Relaxed structures: I4/mmm Y2BiO2(103) on Fddd TiSi2(111)

4 cells of Y2BiO2(103) on 6 of TiSi2(111), with [010] along [2-1-1]; the film is strained by +1.0% and −2.1% in the plane and +0.9% along its normal. The learned potential PET-MAD placed the film on the substrate, for up to three pairs of terminations. DFT then relaxed up to 6 Å on each side of the interface, with the rest of the substrate held and the rest of the film rigid, and the same atoms of each slab alone.

The interface (16 Bi, 32 O, 96 Si, 48 Ti and 32 Y atoms), relaxed in r2SCAN+rVV10:
224
Lattice="5.956 4.729 0 -10.6708 14.1871 0 0 0 40.32" pbc="T T F"
Si -1.162 3.969 7.259
Si 3.594 3.969 7.259
Si -4.719 8.698 7.259
Si 0.037 8.698 7.259
Si -8.276 13.427 7.259
Si -3.52 13.427 7.259
Si 0.135 2.034 7.837
Si -3.422 6.763 7.837
Si 1.334 6.763 7.837
Si -6.979 11.492 7.837
Si -2.223 11.492 7.837
Si -5.78 16.221 7.837
Ti 1.262 4.309 8.182
Ti -2.296 9.039 8.182
Ti 2.461 9.038 8.182
Ti -5.852 13.768 8.182
Ti -1.096 13.767 8.182
Ti -4.653 18.497 8.182
Ti -1.121 6.267 8.982
Ti 3.636 6.267 8.982
Ti -4.678 10.996 8.982
Ti 0.079 10.996 8.982
Ti -8.235 15.725 8.982
Ti -3.478 15.725 8.982
Si -1.075 3.755 9.593
Si 3.681 3.755 9.593
Si -4.632 8.484 9.593
Si 0.124 8.484 9.593
Si -8.189 13.213 9.593
Si -3.433 13.213 9.593
Si 0.089 0.939 10.324
Si -3.468 5.668 10.324
Si 1.288 5.668 10.324
Si -7.025 10.397 10.324
Si -2.269 10.397 10.324
Si -5.826 15.126 10.324
Si 1.218 3.168 10.596
Si -2.339 7.897 10.596
Si 2.418 7.897 10.596
Si -5.896 12.626 10.596
Si -1.139 12.626 10.596
Si -4.696 17.355 10.596
Si -1.183 5.143 11.57
Si 3.574 5.143 11.57
Si -4.74 9.873 11.57
Si 0.016 9.873 11.57
Si -8.297 14.602 11.57
Si -3.54 14.602 11.57
Ti -1.125 2.582 11.88
Ti -4.682 7.311 11.88
Ti 0.074 7.311 11.88
Ti -8.239 12.04 11.88
Ti -3.483 12.04 11.88
Ti -7.04 16.77 11.88
Ti 1.241 4.511 12.786
Ti -2.316 9.24 12.786
Ti 2.441 9.24 12.786
Ti -5.873 13.969 12.786
Ti -1.116 13.969 12.786
Ti -4.673 18.698 12.786
Si 1.262 1.989 13.111
Si -2.295 6.718 13.111
Si 2.461 6.718 13.111
Si -5.852 11.447 13.111
Si -1.096 11.447 13.111
Si -4.652 16.176 13.111
Si -1.116 3.903 14.04
Si 3.64 3.903 14.04
Si -4.673 8.632 14.04
Si 0.083 8.632 14.04
Si -8.23 13.361 14.04
Si -3.474 13.361 14.04
Si 0.021 6.131 14.32
Si 4.777 6.131 14.32
Si -3.536 10.86 14.32
Si 1.22 10.86 14.32
Si -7.093 15.589 14.32
Si -2.336 15.589 14.32
Si 1.2 3.315 15.25
Si -2.357 8.044 15.25
Si 2.399 8.044 15.25
Si -5.914 12.773 15.25
Si -1.158 12.773 15.25
Si -4.715 17.502 15.25
Ti -2.337 5.522 15.574
Ti 2.42 5.522 15.574
Ti -5.894 10.251 15.574
Ti -1.137 10.251 15.574
Ti -9.45 14.98 15.574
Ti -4.694 14.98 15.574
Ti -1.188 2.712 16.488
Ti -4.734 7.448 16.488
Ti 0.03 7.442 16.476
Ti -8.288 12.158 16.508
Ti -3.536 12.184 16.544
Ti -7.094 16.903 16.508
Si 0.072 4.887 16.809
Si 4.803 4.913 16.803
Si -3.483 9.622 16.766
Si 1.261 9.639 16.797
Si -7.048 14.37 16.825
Si -2.306 14.361 16.822
Si 1.217 2.146 17.752
Si -2.304 6.895 17.757
Si 2.415 6.855 17.804
Si -5.845 11.584 17.792
Si -1.116 11.607 17.759
Si -4.711 16.308 17.792
Si -2.392 4.319 18.039
Si -1.154 9.065 18.05
Si -9.525 13.801 17.966
Si 2.376 4.337 18.086
Si -5.912 9.082 18.099
Si -4.75 13.825 18.195
Si -0.016 6.254 18.773
Si 4.731 6.268 18.837
Si -3.53 10.893 18.796
Si 1.204 11.015 18.793
Si -8.224 10.966 18.884
Si -7.142 15.752 18.908
Ti -7.14 13.202 19.265
Ti 0.023 3.728 19.447
Ti 4.757 3.791 19.358
Ti -2.333 13.182 19.415
Ti -3.478 8.432 19.474
Ti 1.163 8.49 19.476
Ti 1.105 0.916 20.078
Ti -2.291 5.712 20.082
Ti -1.076 10.417 20.132
Ti 2.462 5.584 20.295
Ti -5.883 10.447 20.333
Si -9.434 12.599 20.305
Si -5.887 7.922 20.53
Ti -4.984 15.288 20.493
Si 2.51 2.995 20.642
Si 3.479 7.993 20.568
Si -4.991 12.856 20.791
Si -1.265 7.987 20.952
Si 0.074 5.936 21.115
Si -3.333 11.164 21.091
Si 1.399 10.672 21.171
Si -1.062 1.454 21.267
Si -7.407 14.814 21.305
Si -2.355 15.128 21.266
O -1.327 8.209 22.72
O -7.844 14.125 22.835
O -4.367 5.806 22.872
O -4.945 16.333 22.856
Y 4.374 3.854 23.382
Bi -5.863 11.007 23.369
Y 1.308 1.652 23.503
Y -2.285 6.33 23.527
Y -5.669 7.566 23.645
Y -2.642 9.872 23.637
Y -8.958 12.277 23.555
Bi -2.829 13.483 23.637
Bi 0.988 5.3 23.657
Y 0.652 8.669 23.656
Bi -2.161 3.047 23.827
Y -5.867 14.629 23.797
O -10.276 13.963 24.165
O -7.327 16.312 24.241
O -3.576 7.989 24.267
O -0.608 10.361 24.317
O 4.012 4.369 25.598
O 1.015 2.009 25.655
O -5.83 7.848 25.799
O -2.871 10.223 25.784
Bi -3.471 4.726 26.34
Y 0.065 0.134 26.386
Y 3.052 2.523 26.413
Bi -0.562 7.161 26.43
Y -0.265 3.624 26.507
Y 2.739 5.988 26.484
Y -3.824 8.372 26.527
Y -7.135 9.544 26.502
Y -0.855 10.736 26.546
Y -4.157 11.913 26.498
Bi -7.402 13.16 26.519
Bi -4.454 15.636 26.643
O -1.2 1.746 27.238
O 1.769 4.135 27.218
O -5.112 10.056 27.211
O -2.139 12.419 27.223
O -0.564 4.007 28.657
O 2.414 6.372 28.657
O -7.389 9.919 28.657
O -4.411 12.283 28.657
Y -1.521 2.151 29.402
Y 1.458 4.515 29.402
Y -1.856 5.669 29.358
Y 1.122 8.033 29.358
Y -5.367 10.426 29.402
Y -8.68 11.58 29.358
Y -2.389 12.791 29.402
Y -5.702 13.945 29.358
Bi -5.099 6.879 29.458
Bi -2.121 9.243 29.458
Bi -8.946 15.155 29.458
Bi -5.968 17.519 29.458
O -2.824 3.827 30.112
O 0.154 6.192 30.112
O -6.671 12.103 30.112
O -3.693 14.468 30.112
O -2.093 5.981 31.591
O 0.885 8.346 31.591
O -8.918 11.893 31.591
O -5.94 14.257 31.591
Y -3.056 4.134 32.255
Y -0.078 6.499 32.255
Y -6.902 12.41 32.255
Y -3.924 14.775 32.255
Bi 0.268 2.936 32.371
Bi 3.246 5.3 32.371
Y -3.352 7.572 32.428
Bi -6.557 8.847 32.371
Y -0.374 9.936 32.428
Bi -3.579 11.212 32.371
Y -7.198 15.847 32.428
Y -4.22 18.212 32.428
O -1.345 8.103 33.143
O 1.634 10.467 33.143
O -8.169 14.014 33.143
O -5.191 16.379 33.143

The strained slab of I4/mmm Y2BiO2(103) alone (16 Bi, 32 O and 32 Y atoms), relaxed in r2SCAN+rVV10:
80
Lattice="5.956 4.729 0 -10.6708 14.1871 0 0 0 24" pbc="T T F"
O -4.262 5.955 6.855
O -1.288 8.32 6.854
O -8.113 14.231 6.853
O -5.132 16.592 6.857
Bi 0.982 5.196 7.428
Bi 3.875 7.488 7.423
Bi -5.881 11.075 7.428
Bi -2.905 13.438 7.429
Y -2.273 6.513 7.569
Y 0.704 8.876 7.566
Y -9.097 12.422 7.568
Y -6.121 14.785 7.568
Y 1.266 1.67 7.674
Y 4.247 4.03 7.681
Y -5.556 7.581 7.678
Y -2.579 9.946 7.678
O -3.551 8.112 8.36
O -0.573 10.478 8.358
O -10.374 14.024 8.359
O -7.401 16.385 8.359
O 0.964 2.061 9.799
O 3.949 4.417 9.81
O -5.856 7.969 9.805
O -2.878 10.333 9.805
Y -0.347 3.734 10.521
Y 2.635 6.094 10.519
Y -7.169 9.644 10.52
Y -4.191 12.008 10.52
Y -0.007 0.227 10.572
Y 2.968 2.589 10.572
Bi -3.638 5.011 10.605
Bi -0.664 7.374 10.608
Y -3.854 8.502 10.573
Y -0.876 10.867 10.571
Bi -7.487 13.286 10.607
Bi -4.51 15.65 10.607
O -1.301 1.88 11.275
O 1.675 4.242 11.275
O -5.148 10.155 11.275
O -2.17 12.519 11.275
O -0.611 4.095 12.71
O 2.367 6.459 12.71
O -7.436 10.006 12.71
O -4.458 12.37 12.71
Y -1.903 5.756 13.411
Y 1.075 8.121 13.411
Y -8.727 11.668 13.411
Y -5.749 14.032 13.411
Y -1.568 2.238 13.455
Y 1.41 4.602 13.455
Bi -5.146 6.966 13.511
Bi -2.168 9.331 13.511
Y -5.414 10.514 13.455
Y -2.436 12.878 13.455
Bi -8.993 15.242 13.511
Bi -6.015 17.607 13.511
O -2.872 3.914 14.165
O 0.106 6.279 14.165
O -6.718 12.19 14.165
O -3.74 14.555 14.165
O -2.14 6.069 15.644
O 0.838 8.433 15.644
O -8.965 11.98 15.644
O -5.987 14.344 15.644
Y -3.103 4.222 16.308
Y -0.125 6.586 16.308
Y -6.949 12.497 16.308
Y -3.971 14.862 16.308
Bi 0.22 3.023 16.424
Bi 3.199 5.388 16.424
Bi -6.604 8.934 16.424
Bi -3.626 11.299 16.424
Y -3.399 7.659 16.48
Y -0.421 10.023 16.48
Y -7.245 15.935 16.48
Y -4.267 18.299 16.48
O -4.37 5.826 17.196
O -1.392 8.19 17.196
O -8.216 14.101 17.196
O -5.238 16.466 17.196
